Relaxed structures: Fd-3m PrPt2(100) on F-43m AlSb(100)

5 cells of PrPt2(100) on 8 of AlSb(100), with [031] along [001]; the film is strained by +0.4% and +0.4% in the plane and −0.4% along its normal. The learned potential PET-MAD placed the film on the substrate, for up to three pairs of terminations. DFT then relaxed up to 6 Å on each side of the interface, with the rest of the substrate held and the rest of the film rigid, and the same atoms of each slab alone.

The interface (64 Al, 30 Pr, 60 Pt and 64 Sb atoms), relaxed in r2SCAN+rVV10:
218
Lattice="8.7189 8.7189 0 -8.7189 8.7189 0 0 0 50.4" pbc="T T F"
Sb 2.084 4.363 6.975
Sb -2.275 8.722 6.975
Sb 6.444 8.722 6.975
Sb 2.084 13.082 6.975
Al 2.192 2.814 8.989
Al 2.196 5.917 8.983
Al -2.167 7.173 8.989
Al 6.552 7.173 8.989
Al -2.163 10.276 8.983
Al 6.556 10.276 8.983
Al 2.192 11.533 8.989
Al 2.197 14.636 8.983
Sb 0.013 2.181 10.384
Sb -4.346 6.54 10.384
Sb 4.373 6.54 10.384
Sb 0.017 6.556 10.378
Sb -4.342 10.915 10.378
Sb 0.013 10.9 10.384
Sb 4.377 10.915 10.378
Sb 0.017 15.274 10.378
Al -4.339 4.366 11.941
Al -0.022 4.369 11.929
Al -8.699 8.725 11.941
Al -4.381 8.729 11.929
Al 0.02 8.725 11.941
Al 4.338 8.729 11.929
Al -4.339 13.085 11.941
Al -0.022 13.088 11.929
Sb -2.18 4.359 13.469
Sb 2.18 4.359 13.469
Sb -6.539 8.719 13.469
Sb -2.18 8.719 13.469
Sb 2.18 8.719 13.469
Sb 6.539 8.719 13.469
Sb -2.18 13.078 13.469
Sb 2.18 13.078 13.469
Al -2.18 2.18 15.01
Al 2.18 2.18 15.01
Al -6.539 6.539 15.01
Al -2.18 6.539 15.01
Al 2.18 6.539 15.01
Al 6.539 6.539 15.01
Al -2.18 10.899 15.01
Al 2.18 10.899 15.01
Sb 0 2.18 16.552
Sb -4.359 6.539 16.552
Sb 0 6.539 16.552
Sb 4.359 6.539 16.552
Sb -4.359 10.899 16.552
Sb 0 10.899 16.552
Sb 4.359 10.899 16.552
Sb 0 15.258 16.552
Al 0 0 18.093
Al -4.359 4.359 18.093
Al 0 4.359 18.093
Al 4.359 4.359 18.093
Al -4.359 8.719 18.093
Al 0 8.719 18.093
Al 4.359 8.719 18.093
Al 0 13.078 18.093
Sb -2.18 4.359 19.634
Sb 2.18 4.359 19.634
Sb -6.539 8.719 19.634
Sb -2.18 8.719 19.634
Sb 2.18 8.719 19.634
Sb 6.539 8.719 19.634
Sb -2.18 13.078 19.634
Sb 2.18 13.078 19.634
Al -2.18 2.18 21.175
Al 2.18 2.18 21.175
Al -6.539 6.539 21.175
Al -2.18 6.539 21.175
Al 2.18 6.539 21.175
Al 6.539 6.539 21.175
Al -2.18 10.899 21.175
Al 2.18 10.899 21.175
Sb 0 2.18 22.717
Sb -4.359 6.539 22.717
Sb 0 6.539 22.717
Sb 4.359 6.539 22.717
Sb -4.359 10.899 22.717
Sb 0 10.899 22.717
Sb 4.359 10.899 22.717
Sb 0 15.258 22.717
Al 0 0 24.258
Al -4.359 4.359 24.258
Al 0 4.359 24.258
Al 4.359 4.359 24.258
Al -4.359 8.719 24.258
Al 0 8.719 24.258
Al 4.359 8.719 24.258
Al 0 13.078 24.258
Sb -2.18 4.359 25.799
Sb 2.18 4.359 25.799
Sb -6.539 8.719 25.799
Sb -2.18 8.719 25.799
Sb 2.18 8.719 25.799
Sb 6.539 8.719 25.799
Sb -2.18 13.078 25.799
Sb 2.18 13.078 25.799
Al 6.494 6.531 27.306
Al 2.301 6.577 27.308
Al -2.3 10.901 27.334
Al 2.079 10.902 27.268
Al -2.146 2.185 27.37
Al -6.444 6.546 27.353
Al -2.211 6.545 27.385
Al -6.585 10.848 27.404
Sb 4.244 11.062 28.74
Sb 0.008 15.25 28.668
Sb 0.094 6.318 28.753
Sb -0.079 10.812 28.848
Sb -0.047 1.762 29.034
Sb 4.407 6.739 29.001
Sb -4.343 7.076 29.027
Sb -4.416 10.867 28.952
Al -4.182 4.643 30.009
Al 3.521 4.417 30.098
Al 0.678 4.051 30.172
Al 0.166 8.521 30.174
Al -0.223 13.107 30.196
Al 4.777 9.116 30.44
Pr -0.941 16.39 31.448
Sb -1.998 4.26 31.467
Pr -5.411 9.271 31.658
Pt -4.298 6.337 31.88
Sb 2.628 8.993 31.998
Pt 6.263 10.157 32.021
Sb 1.661 14.314 31.999
Pt 2.131 3.374 32.071
Sb -3.692 13.049 32.25
Al -0.012 2.125 32.26
Al -2.099 7.406 32.378
Pt -1.105 13.557 32.381
Pt 0.179 8.247 32.501
Pr -1.276 10.704 33.064
Pr 0.421 5.385 33.267
Pr 3.899 12.171 33.26
Pt -4.399 11.026 33.905
Pt -3.579 8.498 33.977
Pt -1.719 3.165 34.103
Pt 8.06 9.256 34.074
Pt -2.727 5.791 34.183
Pt 2.404 7.476 34.198
Pt 1.692 10.191 34.18
Pt 0.892 12.81 34.188
Pt -0.087 15.367 34.204
Pt 3.41 4.912 34.269
Pr 5.043 8.998 34.384
Pr -5.783 6.597 34.798
Pr 1.397 2.511 35.022
Pr -2.326 13.453 35.151
Pr -0.603 7.993 35.315
Pt -2.661 10.228 35.955
Pt -0.076 11.077 36.043
Pt -3.57 4.003 36.075
Pt -0.941 4.919 36.068
Pt 1.654 5.763 36.12
Pt 4.232 6.69 36.133
Pt 6.952 7.593 36.108
Pt -7.887 8.382 36.121
Pt -5.238 9.333 36.073
Pt 2.574 11.92 36.098
Pr -1.496 1.891 36.894
Pr 2.263 8.943 36.918
Pr -3.228 7.037 36.99
Pr -4.877 12.322 37.015
Pr 0.476 14.061 36.99
Pt 0.806 4.066 37.986
Pt -0.066 6.682 37.981
Pt -6.169 7.554 37.986
Pt 5.165 8.425 37.981
Pt -0.938 9.298 37.986
Pt -7.041 10.169 37.981
Pt 4.294 11.042 37.986
Pt -1.81 11.913 37.981
Pt 3.421 13.657 37.981
Pt -2.681 14.529 37.986
Pr -2.289 4.487 38.977
Pr 2.942 6.23 38.977
Pr -4.033 9.718 38.977
Pr 1.198 11.462 38.977
Pr -0.546 16.693 38.977
Pt -0.032 2.332 39.941
Pt -1.776 7.563 39.941
Pt 3.456 9.307 39.941
Pt -3.519 12.795 39.941
Pt 1.712 14.538 39.941
Pt 2.57 3.201 39.955
Pt -4.405 6.689 39.955
Pt 0.826 8.432 39.955
Pt 6.057 10.176 39.955
Pt -0.918 13.664 39.955
Pr 0.284 5.346 40.894
Pr 5.515 7.09 40.894
Pr -6.691 8.834 40.894
Pr -1.46 10.578 40.894
Pr 3.771 12.321 40.894
Pt -1.74 3.239 41.856
Pt 3.491 4.983 41.856
Pt -2.598 5.814 41.859
Pt 2.633 7.558 41.859
Pt -3.484 8.47 41.856
Pt 7.865 9.302 41.859
Pt 1.748 10.214 41.856
Pt -4.342 11.046 41.859
Pt 0.89 12.789 41.859
Pt 0.004 15.445 41.856
Pr 1.101 2.714 43.07
Pr -5.874 6.201 43.07
Pr -0.643 7.945 43.07
Pr 4.588 9.689 43.07
Pr -2.387 13.177 43.07
Pt -3.869 3.959 43.381
Pt 1.362 5.703 43.381
Pt 6.594 7.447 43.381
Pt -5.613 9.19 43.381
Pt -0.382 10.934 43.381

The strained slab of Fd-3m PrPt2(100) alone (30 Pr and 60 Pt atoms), relaxed in r2SCAN+rVV10:
90
Lattice="8.7189 8.7189 0 -8.7189 8.7189 0 0 0 24" pbc="T T F"
Pt 2.21 3.097 6.655
Pt -4.761 6.584 6.654
Pt 0.469 8.331 6.654
Pt 5.705 10.072 6.653
Pt -1.27 13.561 6.652
Pr 0.262 5.358 7.066
Pr 5.5 7.099 7.056
Pr -6.708 8.845 7.064
Pr -1.479 10.591 7.057
Pr 3.758 12.333 7.065
Pt -1.772 3.191 8.175
Pt 3.451 4.932 8.178
Pt -2.661 5.874 8.177
Pt 2.567 7.617 8.178
Pt -3.521 8.421 8.177
Pt 7.802 9.361 8.177
Pt 1.713 10.166 8.176
Pt -4.409 11.105 8.178
Pt 0.827 12.85 8.177
Pt -0.029 15.398 8.175
Pr 1.097 2.731 9.163
Pr -5.877 6.218 9.161
Pr -0.647 7.966 9.161
Pr 4.587 9.703 9.159
Pr -2.389 13.194 9.159
Pt -3.627 4.065 10.012
Pt 1.603 5.812 10.014
Pt 6.836 7.553 10.013
Pt -5.371 9.297 10.014
Pt -0.139 11.043 10.013
Pt -1.006 4.933 10.089
Pt 4.226 6.675 10.087
Pt -7.981 8.42 10.088
Pt -2.749 10.164 10.087
Pt 2.483 11.907 10.088
Pr -1.465 1.879 11.058
Pr -3.207 7.111 11.058
Pr 2.024 8.855 11.057
Pr -4.951 12.342 11.057
Pr 0.28 14.086 11.057
Pt 0.754 4.073 11.997
Pt -0.118 6.688 11.992
Pt -6.221 7.561 11.997
Pt 5.113 8.432 11.992
Pt -0.99 9.305 11.997
Pt -7.093 10.176 11.992
Pt 4.242 11.048 11.997
Pt -1.862 11.92 11.992
Pt 3.37 13.664 11.992
Pt -2.733 14.536 11.997
Pr -2.341 4.493 12.988
Pr 2.89 6.237 12.988
Pr -4.085 9.725 12.988
Pr 1.146 11.468 12.988
Pr -0.597 16.7 12.988
Pt -0.084 2.339 13.952
Pt 2.518 3.208 13.966
Pt -4.457 6.695 13.966
Pt -1.828 7.57 13.952
Pt 0.774 8.439 13.966
Pt 3.404 9.314 13.952
Pt 6.005 10.183 13.966
Pt -3.571 12.801 13.952
Pt -0.97 13.67 13.966
Pt 1.66 14.545 13.952
Pr 0.232 5.353 14.905
Pr 5.463 7.097 14.905
Pr -6.743 8.841 14.905
Pr -1.512 10.584 14.905
Pr 3.719 12.328 14.905
Pt -1.792 3.246 15.867
Pt 3.439 4.99 15.867
Pt -2.65 5.821 15.87
Pt 2.582 7.565 15.87
Pt -3.536 8.477 15.867
Pt 7.813 9.309 15.87
Pt 1.696 10.221 15.867
Pt -4.394 11.052 15.87
Pt 0.838 12.796 15.87
Pt -0.048 15.452 15.867
Pr 1.049 2.721 17.081
Pr -5.926 6.208 17.081
Pr -0.695 7.952 17.081
Pr 4.536 9.696 17.081
Pr -2.439 13.183 17.081
Pt -3.921 3.966 17.392
Pt 1.31 5.71 17.392
Pt 6.542 7.453 17.392
Pt -5.665 9.197 17.392
Pt -0.433 10.941 17.392

The interface (64 Al, 30 Pr, 60 Pt and 64 Sb atoms), relaxed in r2SCAN+rVV10:
218
Lattice="8.7189 8.7189 0 -8.7189 8.7189 0 0 0 48" pbc="T T F"
Sb -1.899 4.371 6.66
Sb 1.915 4.372 6.654
Sb -6.259 8.73 6.66
Sb -2.444 8.731 6.654
Sb 2.46 8.73 6.66
Sb 6.275 8.731 6.654
Sb -1.899 13.09 6.66
Sb 1.915 13.091 6.654
Al 0.007 0.039 7.392
Al -4.352 4.399 7.392
Al 4.367 4.398 7.392
Al 0.007 8.758 7.392
Al -2.176 2.189 8.241
Al -6.535 6.549 8.241
Al 2.184 6.549 8.241
Al -2.163 6.553 8.24
Al -6.523 10.913 8.24
Al -2.176 10.908 8.241
Al 2.196 10.913 8.24
Al -2.163 15.272 8.24
Sb 0.01 2.143 9.832
Sb -4.349 6.503 9.832
Sb 4.37 6.503 9.832
Sb 0.01 6.577 9.838
Sb -4.35 10.936 9.838
Sb 0.01 10.862 9.832
Sb 4.369 10.936 9.838
Sb 0.01 15.296 9.838
Al 0 0 11.37
Al -4.359 4.359 11.37
Al 0 4.359 11.37
Al 4.359 4.359 11.37
Al -4.359 8.719 11.37
Al 0 8.719 11.37
Al 4.359 8.719 11.37
Al 0 13.078 11.37
Sb -2.18 4.359 12.911
Sb 2.18 4.359 12.911
Sb -6.539 8.719 12.911
Sb -2.18 8.719 12.911
Sb 2.18 8.719 12.911
Sb 6.539 8.719 12.911
Sb -2.18 13.078 12.911
Sb 2.18 13.078 12.911
Al -2.18 2.18 14.453
Al 2.18 2.18 14.453
Al -6.539 6.539 14.453
Al -2.18 6.539 14.453
Al 2.18 6.539 14.453
Al 6.539 6.539 14.453
Al -2.18 10.899 14.453
Al 2.18 10.899 14.453
Sb 0 2.18 15.994
Sb -4.359 6.539 15.994
Sb 0 6.539 15.994
Sb 4.359 6.539 15.994
Sb -4.359 10.899 15.994
Sb 0 10.899 15.994
Sb 4.359 10.899 15.994
Sb 0 15.258 15.994
Al 0 0 17.535
Al -4.359 4.359 17.535
Al 0 4.359 17.535
Al 4.359 4.359 17.535
Al -4.359 8.719 17.535
Al 0 8.719 17.535
Al 4.359 8.719 17.535
Al 0 13.078 17.535
Sb -2.18 4.359 19.077
Sb 2.18 4.359 19.077
Sb -6.539 8.719 19.077
Sb -2.18 8.719 19.077
Sb 2.18 8.719 19.077
Sb 6.539 8.719 19.077
Sb -2.18 13.078 19.077
Sb 2.18 13.078 19.077
Al -2.18 2.18 20.618
Al 2.18 2.18 20.618
Al -6.539 6.539 20.618
Al -2.18 6.539 20.618
Al 2.18 6.539 20.618
Al 6.539 6.539 20.618
Al -2.18 10.899 20.618
Al 2.18 10.899 20.618
Sb 0 2.18 22.159
Sb -4.359 6.539 22.159
Sb 0 6.539 22.159
Sb 4.359 6.539 22.159
Sb -4.359 10.899 22.159
Sb 0 10.899 22.159
Sb 4.359 10.899 22.159
Sb 0 15.258 22.159
Al 0 0 23.701
Al -4.359 4.359 23.701
Al 0 4.359 23.701
Al 4.359 4.359 23.701
Al -4.359 8.719 23.701
Al 0 8.719 23.701
Al 4.359 8.719 23.701
Al 0 13.078 23.701
Sb 2.17 4.273 25.184
Sb -2.182 4.463 25.206
Sb 6.551 8.641 25.233
Sb -2.203 8.714 25.227
Sb -6.529 8.604 25.31
Sb 2.192 8.607 25.262
Sb 2.155 13.076 25.257
Sb -2.166 13.22 25.26
Al -2.176 2.201 26.574
Al -2.252 10.958 26.621
Al -6.575 10.843 26.747
Al 2.071 10.846 26.718
Al 2.31 6.347 26.786
Al -2.187 6.597 26.853
Al 6.504 6.588 27.004
Al 2.216 15.157 26.978
Sb 4.382 10.652 28.032
Sb -0.076 2.689 28.088
Sb -0.164 11.031 28.213
Sb -4.378 11.164 28.21
Sb 0.105 6.832 28.313
Sb -4.277 5.924 28.459
Sb 4.298 5.359 28.67
Sb 0.429 15.76 29.009
Pt 6.479 6.793 29.411
Pr 3.194 8.225 29.473
Pt 0.354 8.88 29.936
Al -0.389 4.922 30.021
Al 6.43 9.147 30.19
Al -5.51 7.527 30.262
Al 1.462 11.146 30.324
Pt 1.947 13.56 30.315
Pt -1.343 2.682 30.441
Pt -4.711 9.889 30.416
Pr -2.414 8.138 30.736
Pr 1.073 1.097 30.848
Pr 4.57 12.11 30.771
Pr -0.946 13.155 30.859
Pt -2.003 5.159 31.963
Pt 7.428 7.55 32.017
Pt 4.854 8.642 31.985
Pt 2.367 9.567 31.984
Pt 1.387 15.66 31.957
Pt 0.576 4.121 32.107
Pr 4.612 5.667 32.059
Pt -4.682 6.06 32.131
Pt -0.3 10.384 32.091
Pt -2.968 11.238 32.098
Pt -5.58 11.833 32.138
Pr 0.464 7.136 32.551
Pr -1.69 1.893 33.139
Pr 1.863 12.508 33.063
Pr -5.086 8.925 33.163
Pt -2.821 6.832 33.914
Pt -8.22 8.551 33.929
Pt 1.385 2.436 34.04
Pt -3.75 4.198 33.973
Pt 2.306 5.035 33.961
Pt 3.128 7.69 33.953
Pt -2.019 9.405 33.953
Pt 4.028 10.299 33.98
Pt -1.178 12.052 33.986
Pt -0.281 14.62 33.957
Pr 6.152 7.828 34.78
Pr -4.146 11.774 34.816
Pr -0.742 4.705 34.872
Pr -6.003 6.353 34.921
Pr 0.932 9.778 34.876
Pt -0.315 1.552 35.882
Pt 4.044 5.912 35.877
Pt 1.429 6.784 35.882
Pt -1.188 7.655 35.877
Pt -3.803 8.527 35.882
Pt -6.419 9.399 35.877
Pt 5.787 11.143 35.877
Pt 3.172 12.015 35.882
Pt 0.556 12.887 35.877
Pt -2.059 13.759 35.882
Pr 1.849 3.688 36.873
Pr -3.383 5.432 36.873
Pr 3.592 8.92 36.873
Pr -1.639 10.663 36.873
Pr 0.105 15.895 36.873
Pt -0.306 5.946 37.837
Pt -5.537 7.689 37.837
Pt 6.669 9.433 37.837
Pt 1.438 11.177 37.837
Pt -3.793 12.921 37.837
Pt -1.181 3.316 37.851
Pt 5.794 6.804 37.851
Pt 0.563 8.547 37.851
Pt -4.668 10.291 37.851
Pt 2.307 13.779 37.851
Pr 0.965 1.03 38.79
Pr 2.708 6.261 38.79
Pr -2.523 8.005 38.79
Pr 4.452 11.493 38.79
Pr -0.779 13.236 38.79
Pt 3.176 3.38 39.755
Pt 0.601 4.238 39.752
Pt -2.055 5.123 39.755
Pt -4.63 5.981 39.752
Pt 7.576 7.725 39.752
Pt 4.92 8.611 39.755
Pt 2.345 9.469 39.752
Pt -0.311 10.355 39.755
Pt -2.886 11.213 39.752
Pt 1.433 15.586 39.755
Pr -1.668 1.847 40.966
Pr 5.307 5.335 40.966
Pr 0.076 7.078 40.966
Pr -5.155 8.822 40.966
Pr 1.82 12.31 40.966
Pt 1.321 2.109 41.277
Pt 3.065 7.34 41.277
Pt -2.167 9.084 41.277
Pt 4.809 12.571 41.277
Pt -0.423 14.315 41.277

The interface (64 Al, 30 Pr, 60 Pt and 64 Sb atoms), relaxed in r2SCAN+rVV10:
218
Lattice="8.7189 8.7189 0 -8.7189 8.7189 0 0 0 48" pbc="T T F"
Sb -1.899 4.371 6.7
Sb 1.915 4.372 6.694
Sb -6.259 8.73 6.7
Sb -2.444 8.731 6.694
Sb 2.46 8.73 6.7
Sb 6.275 8.731 6.694
Sb -1.899 13.09 6.7
Sb 1.915 13.091 6.694
Al 0.007 0.039 7.433
Al -4.352 4.399 7.433
Al 4.367 4.398 7.433
Al 0.007 8.758 7.433
Al -2.176 2.189 8.281
Al -6.535 6.549 8.281
Al 2.184 6.549 8.281
Al -2.163 6.553 8.28
Al -6.523 10.913 8.28
Al -2.176 10.908 8.281
Al 2.196 10.913 8.28
Al -2.163 15.272 8.28
Sb 0.01 2.143 9.872
Sb -4.349 6.503 9.872
Sb 4.37 6.503 9.872
Sb 0.01 6.577 9.878
Sb -4.35 10.936 9.878
Sb 0.01 10.862 9.872
Sb 4.369 10.936 9.878
Sb 0.01 15.296 9.878
Al 0 0 11.411
Al -4.359 4.359 11.411
Al 0 4.359 11.411
Al 4.359 4.359 11.411
Al -4.359 8.719 11.411
Al 0 8.719 11.411
Al 4.359 8.719 11.411
Al 0 13.078 11.411
Sb -2.18 4.359 12.952
Sb 2.18 4.359 12.952
Sb -6.539 8.719 12.952
Sb -2.18 8.719 12.952
Sb 2.18 8.719 12.952
Sb 6.539 8.719 12.952
Sb -2.18 13.078 12.952
Sb 2.18 13.078 12.952
Al -2.18 2.18 14.493
Al 2.18 2.18 14.493
Al -6.539 6.539 14.493
Al -2.18 6.539 14.493
Al 2.18 6.539 14.493
Al 6.539 6.539 14.493
Al -2.18 10.899 14.493
Al 2.18 10.899 14.493
Sb 0 2.18 16.034
Sb -4.359 6.539 16.034
Sb 0 6.539 16.034
Sb 4.359 6.539 16.034
Sb -4.359 10.899 16.034
Sb 0 10.899 16.034
Sb 4.359 10.899 16.034
Sb 0 15.258 16.034
Al 0 0 17.576
Al -4.359 4.359 17.576
Al 0 4.359 17.576
Al 4.359 4.359 17.576
Al -4.359 8.719 17.576
Al 0 8.719 17.576
Al 4.359 8.719 17.576
Al 0 13.078 17.576
Sb -2.18 4.359 19.117
Sb 2.18 4.359 19.117
Sb -6.539 8.719 19.117
Sb -2.18 8.719 19.117
Sb 2.18 8.719 19.117
Sb 6.539 8.719 19.117
Sb -2.18 13.078 19.117
Sb 2.18 13.078 19.117
Al -2.18 2.18 20.658
Al 2.18 2.18 20.658
Al -6.539 6.539 20.658
Al -2.18 6.539 20.658
Al 2.18 6.539 20.658
Al 6.539 6.539 20.658
Al -2.18 10.899 20.658
Al 2.18 10.899 20.658
Sb 0 2.18 22.2
Sb -4.359 6.539 22.2
Sb 0 6.539 22.2
Sb 4.359 6.539 22.2
Sb -4.359 10.899 22.2
Sb 0 10.899 22.2
Sb 4.359 10.899 22.2
Sb 0 15.258 22.2
Al 0 0 23.741
Al -4.359 4.359 23.741
Al 0 4.359 23.741
Al 4.359 4.359 23.741
Al -4.359 8.719 23.741
Al 0 8.719 23.741
Al 4.359 8.719 23.741
Al 0 13.078 23.741
Sb 2.143 4.399 25.209
Sb -6.568 8.723 25.241
Sb -2.157 13.112 25.244
Sb -2.19 4.29 25.321
Sb -2.156 8.72 25.259
Sb 2.189 8.82 25.262
Sb 6.512 8.721 25.359
Sb 2.187 13.141 25.375
Al 2.09 2.211 26.688
Al 1.999 6.603 26.678
Al -2.023 10.946 26.727
Al -2.174 6.521 26.763
Al 6.402 6.485 26.872
Al 2.362 10.919 26.907
Al 2.023 15.399 26.915
Al 6.541 10.883 27.004
Sb -4.389 10.697 27.994
Sb 4.055 5.803 28.11
Sb -4.332 6.56 28.429
Sb -0.043 6.778 28.408
Sb 0.134 2.139 28.46
Sb 0.147 10.892 28.465
Sb -0.299 15.467 28.644
Sb 4.416 10.914 28.741
Pr -2.196 9.025 29.428
Pr 2.054 13.3 29.41
Al 0.119 4.508 29.763
Al 5.737 6.571 29.939
Pr 2.708 8.328 29.855
Al -5.691 8.485 29.941
Al -1.127 12.711 30.357
Pr -5.119 11.876 30.693
Pr 6.971 9.989 30.945
Pr -3.141 5.272 31.264
Pt 3.983 10.357 31.615
Pt -0.265 5.972 31.747
Pt -6.196 6.817 31.692
Pt -7.134 9.454 31.681
Pt 0.608 3.324 31.774
Pt 4.903 7.759 31.802
Pt -2.274 11.067 31.771
Pt -2.991 13.709 31.756
Pt 3.019 12.82 31.932
Pt -1.31 8.537 31.977
Pr -0.413 15.412 31.969
Pr 0.866 10.754 32.433
Pr 2.63 5.713 32.819
Pr -4.226 8.955 32.779
Pt -0.318 1.414 33.587
Pt 3.101 8.648 33.618
Pt 2.282 2.447 33.703
Pt -4.694 5.954 33.748
Pt 0.536 7.714 33.729
Pt 5.779 9.461 33.704
Pt -3.896 12.087 33.746
Pt -1.2 12.841 33.716
Pt 1.392 13.838 33.742
Pt -2.086 6.753 33.753
Pr -0.242 4.469 34.368
Pr 5.502 6.436 34.52
Pr -7.018 8.093 34.55
Pr 3.853 11.626 34.469
Pr -1.599 9.909 34.667
Pt -2.03 2.433 35.63
Pt 3.094 4.229 35.609
Pt 2.343 6.86 35.611
Pt -3.825 7.714 35.621
Pt 7.515 8.548 35.595
Pt 1.432 9.475 35.588
Pt -4.706 10.315 35.63
Pt 0.584 12.042 35.598
Pt -0.347 14.66 35.608
Pt -2.989 5.088 35.683
Pr 0.981 2.026 36.551
Pr -0.763 7.257 36.551
Pr 4.469 9.001 36.551
Pr -2.507 12.488 36.551
Pr 2.725 14.232 36.551
Pt -1.203 4.2 37.515
Pt 1.428 5.078 37.52
Pt 4.029 5.944 37.515
Pt 6.659 6.821 37.52
Pt -5.547 8.565 37.52
Pt -2.946 9.431 37.515
Pt -0.316 10.309 37.52
Pt 2.285 11.175 37.515
Pt 4.915 12.053 37.52
Pt 0.541 16.406 37.515
Pr -3.377 6.383 38.575
Pr 1.855 8.127 38.575
Pr 7.086 9.871 38.575
Pr -5.12 11.615 38.575
Pr 0.111 13.358 38.575
Pt 0.539 3.342 39.409
Pt -0.327 5.94 39.402
Pt -6.436 6.83 39.409
Pt 4.904 7.684 39.402
Pt -1.205 8.574 39.409
Pt -7.302 9.428 39.402
Pt 4.026 10.318 39.409
Pt -2.071 11.171 39.402
Pt 3.161 12.915 39.402
Pt -2.949 13.805 39.409
Pr -2.49 3.768 40.94
Pr 2.742 5.512 40.94
Pr -4.233 9 40.94
Pr 0.998 10.743 40.94
Pr -0.746 15.975 40.94
Pt -0.384 1.567 41.232
Pt 2.363 2.483 41.221
Pt -4.613 5.97 41.221
Pt -2.128 6.798 41.232
Pt 0.619 7.714 41.221
Pt 3.104 8.542 41.232
Pt 5.85 9.458 41.221
Pt -3.871 12.029 41.232
Pt -1.125 12.945 41.221
Pt 1.36 13.773 41.232

The strained slab of Fd-3m PrPt2(100) alone (30 Pr and 60 Pt atoms), relaxed in r2SCAN+rVV10:
90
Lattice="8.7189 8.7189 0 -8.7189 8.7189 0 0 0 25.6" pbc="T T F"
Pr -6.701 8.024 6.887
Pr -1.007 2.118 8.201
Pr -4.857 11.796 8.203
Pr -3.374 5.548 8.602
Pr -0.582 8.612 8.581
Pr 0.166 12.697 8.593
Pr 3.812 10.008 8.66
Pt 1.108 3.6 9.109
Pt -6.428 6.649 9.133
Pt -7.199 9.54 9.085
Pt -0.428 5.752 9.177
Pt -2.939 13.724 9.16
Pt 4.999 7.447 9.325
Pt -2.226 10.94 9.256
Pt 3.023 12.698 9.399
Pr -0.761 16.059 9.882
Pt -2.878 3.13 10.028
Pt 1.22 10.337 10.05
Pr 2.583 5.851 10.09
Pr -4.296 8.906 10.112
Pt -2.183 6.991 10.942
Pt -0.407 1.556 11.03
Pt 5.76 9.332 11.106
Pt -3.922 12.079 11.115
Pt 2.299 2.387 11.174
Pt -4.753 5.956 11.195
Pt 0.45 7.731 11.172
Pt 3.149 8.595 11.165
Pt -1.277 12.936 11.159
Pt 1.279 13.852 11.152
Pr -0.348 4.505 11.754
Pr -1.412 9.981 11.922
Pr -6.938 8.13 12.036
Pr 3.507 11.581 11.982
Pr 5.34 6.353 12.067
Pt -2.159 2.451 12.997
Pt 3.063 4.227 13.018
Pt -3.82 7.763 13.003
Pt 7.52 8.589 13.049
Pt 1.402 9.452 13.047
Pt -0.415 14.716 13.015
Pt -3.013 5.14 13.097
Pt 2.227 6.802 13.066
Pt -4.678 10.334 13.059
Pt 0.512 12.119 13.104
Pr 0.945 2.022 13.979
Pr -0.798 7.253 13.979
Pr 4.433 8.997 13.979
Pr -2.542 12.484 13.979
Pr 2.689 14.228 13.979
Pt -1.238 4.196 14.944
Pt 1.392 5.074 14.948
Pt 3.993 5.94 14.944
Pt 6.624 6.817 14.948
Pt -5.583 8.561 14.948
Pt -2.982 9.427 14.944
Pt -0.351 10.305 14.948
Pt 2.249 11.171 14.944
Pt 4.88 12.049 14.948
Pt 0.506 16.402 14.944
Pr -3.412 6.379 16.003
Pr 1.819 8.123 16.003
Pr 7.051 9.867 16.003
Pr -5.156 11.611 16.003
Pr 0.075 13.354 16.003
Pt 0.503 3.338 16.837
Pt -0.362 5.936 16.83
Pt -6.472 6.826 16.837
Pt 4.869 7.68 16.83
Pt -1.24 8.57 16.837
Pt -7.337 9.424 16.83
Pt 3.991 10.314 16.837
Pt -2.106 11.167 16.83
Pt 3.125 12.911 16.83
Pt -2.984 13.801 16.837
Pr -2.525 3.764 18.368
Pr 2.706 5.508 18.368
Pr -4.269 8.996 18.368
Pr 0.962 10.739 18.368
Pr -0.781 15.971 18.368
Pt 2.327 2.479 18.649
Pt -4.648 5.966 18.649
Pt 0.583 7.71 18.649
Pt 5.815 9.454 18.649
Pt -1.16 12.941 18.649
Pt -0.419 1.563 18.66
Pt -2.163 6.794 18.66
Pt 3.068 8.538 18.66
Pt -3.907 12.025 18.66
Pt 1.325 13.769 18.66
